Relaxed surfaces of PbLa2Br2 (P-3m1)

Miller indices refer to the conventional cell with roughly a = 4.6 Å, c = 10.3 Å. A slab's termination, or an adsorbate's site, needn't be the most stable one. Unless it was free, the lattice is the bulk crystal's, which may come from another functional.

A (0001) slab (2 Br, 2 La and 1 Pb atoms), relaxed in RPBE:
5
Lattice="4.6135 0 0 -2.3068 3.9954 0 0 0 22.5016" pbc="T T F"
Br 0 2.664 7.655
La 2.307 1.332 9.37
Pb 0 0 11.251
La 0 2.664 13.131
Br 2.307 1.332 14.846

A (0001) slab with N added as an adsorbate (6 Br, 6 La, 1 N and 3 Pb atoms), relaxed in RPBE with the first 9 atoms held:
16
Lattice="0 7.9908 0 -6.9203 3.9954 0 0 0 22.5016" pbc="T T F"
Br -4.614 2.664 6.405
Br 0 2.664 6.405
Br -2.307 6.659 6.405
La -2.307 1.332 8.12
La -4.614 5.327 8.12
La 0 5.327 8.12
Pb 0 0 10.001
Pb -2.307 3.995 10.001
Pb -4.614 7.991 10.001
La -6.659 6.81 12.22
La -2.566 6.81 12.219
N -4.613 7.991 12.241
La -4.613 10.354 12.219
Br -2.026 1.494 13.885
Br -4.613 5.004 13.885
Br -0.28 5.49 13.885

A (0001) slab (6 Br, 6 La and 3 Pb atoms), relaxed in RPBE with the first 9 atoms held:
15
Lattice="0 7.9908 0 -6.9203 3.9954 0 0 0 22.5016" pbc="T T F"
Br -4.614 2.664 6.405
Br 0 2.664 6.405
Br -2.307 6.659 6.405
La -2.307 1.332 8.12
La -4.614 5.327 8.12
La 0 5.327 8.12
Pb 0 0 10.001
Pb -2.307 3.995 10.001
Pb -4.614 7.991 10.001
La -4.613 2.664 11.885
La -6.919 6.66 11.885
La -2.306 6.66 11.885
Br -2.306 1.332 13.599
Br -4.613 5.327 13.599
Br 0.001 5.328 13.599
